Relaxed crystal structures

Hf2Ni (I4/mcm), relaxed in LDA:
{"group": "I4/mcm", "cell": {"a": 6.283, "c": 5.063}, "sites": [["Hf", "8h", 0.1633, 0.6633, 0], ["Ni", "4a", 0, 0, 0.25]]}

Pm2Ni (C2/m), relaxed in r2SCAN:
{"group": "C2/m", "cell": {"a": 12.612, "b": 3.762, "c": 8.173, "beta": 126.48}, "sites": [["Pm", "4i", 0.0877, 0, 0.3914], ["Pm", "4i", 0.3318, 0, 0.9266], ["Ni", "4i", 0.3771, 0, 0.3184]]}

Hf2Ni (C2/m), relaxed in r2SCAN:
{"group": "C2/m", "cell": {"a": 10.651, "b": 3.203, "c": 7.715, "beta": 124.2}, "sites": [["Hf", "4i", 0.0811, 0, 0.3601], ["Hf", "4i", 0.3408, 0, 0.9326], ["Ni", "4i", 0.3658, 0, 0.3368]]}

Ti2Ni (Fd-3m), relaxed in LDA:
{"group": "Fd-3m", "origin": 2, "cell": {"a": 11.017}, "sites": [["Ti", "16c", 0, 0, 0], ["Ti", "48f", 0.4377, 0.125, 0.125], ["Ni", "32e", 0.213, 0.213, 0.213]]}

Cr2Ni (P42/mnm), relaxed in r2SCAN:
{"group": "P4_2/mnm", "cell": {"a": 8.936, "c": 4.629}, "sites": [["Cr", "4f", 0.3921, 0.3921, 0], ["Cr", "8i", 0.1268, 0.4637, 0], ["Cr", "8j", 0.1808, 0.1808, 0.2514], ["Ni", "2a", 0, 0, 0], ["Ni", "8i", 0.0667, 0.7414, 0]]}
